Relaxed structures: P63/mmc MnTe(11-20) on P-3m1 HfS2(0001)

1 cell of MnTe(11-20) on 4 of HfS2(0001), with [0001] along [1-100]; the film is strained by +1.9% and −4.3% in the plane and +0.9% along its normal. The learned potential PET-MAD placed the film on the substrate, for up to three pairs of terminations. DFT then relaxed up to 6 Å on each side of the interface, with the rest of the substrate held and the rest of the film rigid, and the same atoms of each slab alone.

The interface (16 Hf, 22 Mn, 32 S and 22 Te atoms), relaxed in r2SCAN+rVV10:
92
Lattice="0 6.287 0 -7.2596 0 0 0 0 60.48" pbc="T T F"
S -5.446 1.04 7.5
S -1.817 1.04 7.5
S -3.632 4.183 7.5
S -0.002 4.183 7.5
Hf -5.45 3.13 8.936
Hf -1.82 3.13 8.936
Hf -3.635 6.273 8.936
Hf -0.005 6.273 8.936
S -3.633 2.088 10.37
S -0.003 2.088 10.37
S -5.448 5.232 10.37
S -1.818 5.232 10.37
S -5.445 1.048 13.381
S -1.815 1.048 13.381
S -3.63 4.191 13.381
S 0 4.191 13.381
Hf -3.63 0 14.817
Hf 0 0 14.817
Hf -5.445 3.143 14.817
Hf -1.815 3.143 14.817
S -3.63 2.096 16.253
S 0 2.096 16.253
S -5.445 5.239 16.253
S -1.815 5.239 16.253
S -5.445 1.048 19.267
S -1.815 1.048 19.267
S -3.63 4.191 19.267
S 0 4.191 19.267
Hf -3.63 0 20.703
Hf 0 0 20.703
Hf -5.445 3.143 20.703
Hf -1.815 3.143 20.703
S -3.63 2.096 22.138
S 0 2.096 22.138
S -5.445 5.239 22.138
S -1.815 5.239 22.138
S -5.432 1.036 25.137
S -1.802 1.032 25.135
S -7.247 4.18 25.137
S -3.616 4.176 25.134
Hf -5.433 3.132 26.578
Hf -1.798 3.129 26.566
Hf -7.244 6.276 26.579
Hf -3.62 6.273 26.566
S -7.245 2.082 28.013
S -3.608 2.088 28.019
S -5.432 5.225 28.013
S -1.81 5.231 28.021
Te -4.863 0.701 31.274
Te -0.462 3.845 31.273
Mn -2.666 2.276 31.843
Mn -2.659 5.419 31.841
Mn -6.291 2.275 33.33
Mn -6.293 5.418 33.332
Te -1.371 0.704 33.675
Te -3.953 3.849 33.677
Te -5.085 0.704 35.631
Te -0.235 3.847 35.631
Mn -2.66 2.276 35.743
Mn -2.66 5.42 35.743
Te -1.45 0.704 37.748
Mn -6.289 2.276 37.748
Te -3.87 3.847 37.748
Mn -6.289 5.419 37.748
Te -5.08 0.704 39.824
Mn -2.66 2.276 39.824
Te -0.24 3.847 39.824
Mn -2.66 5.419 39.824
Te -1.45 0.704 41.899
Mn -6.289 2.276 41.899
Te -3.87 3.847 41.899
Mn -6.289 5.419 41.899
Te -5.08 0.704 43.974
Mn -2.66 2.276 43.974
Te -0.24 3.847 43.974
Mn -2.66 5.419 43.974
Te -1.45 0.704 46.05
Mn -6.289 2.276 46.05
Te -3.87 3.847 46.05
Mn -6.289 5.419 46.05
Mn -2.66 2.278 48.102
Mn -2.66 5.421 48.103
Te -5.084 0.702 48.26
Te -0.234 3.846 48.262
Te -1.349 0.706 50.215
Te -3.969 3.847 50.215
Mn -6.29 2.279 50.645
Mn -6.29 5.421 50.635
Mn -2.659 2.277 52.09
Mn -2.662 5.42 52.086
Te -4.843 0.706 52.851
Te -0.475 3.851 52.851

The strained slab of P63/mmc MnTe(11-20) alone (22 Mn and 22 Te atoms), relaxed in r2SCAN+rVV10:
44
Lattice="0 6.287 0 -7.2596 0 0 0 0 35.84" pbc="T T F"
Te -4.816 0.701 7.181
Te -0.497 3.844 7.181
Mn -2.657 2.272 7.861
Mn -2.657 5.416 7.861
Mn -6.287 2.273 9.233
Mn -6.287 5.416 9.232
Te -1.348 0.7 9.664
Te -3.966 3.844 9.664
Te -5.079 0.7 11.606
Te -0.235 3.843 11.606
Mn -2.657 2.272 11.746
Mn -2.657 5.415 11.746
Te -1.447 0.7 13.769
Mn -6.287 2.271 13.769
Te -3.867 3.843 13.769
Mn -6.287 5.415 13.769
Te -5.077 0.7 15.844
Mn -2.657 2.271 15.844
Te -0.237 3.843 15.844
Mn -2.657 5.415 15.844
Te -1.447 0.7 17.92
Mn -6.287 2.271 17.92
Te -3.867 3.843 17.92
Mn -6.287 5.415 17.92
Te -5.077 0.7 19.995
Mn -2.657 2.271 19.995
Te -0.237 3.843 19.995
Mn -2.657 5.415 19.995
Te -1.447 0.7 22.07
Mn -6.287 2.271 22.07
Te -3.867 3.843 22.07
Mn -6.287 5.415 22.07
Mn -2.658 2.274 24.122
Mn -2.658 5.416 24.124
Te -5.082 0.698 24.281
Te -0.231 3.841 24.283
Te -1.347 0.701 26.235
Te -3.967 3.842 26.236
Mn -6.288 2.274 26.665
Mn -6.287 5.417 26.656
Mn -2.656 2.273 28.111
Mn -2.659 5.415 28.106
Te -4.84 0.701 28.872
Te -0.472 3.847 28.872
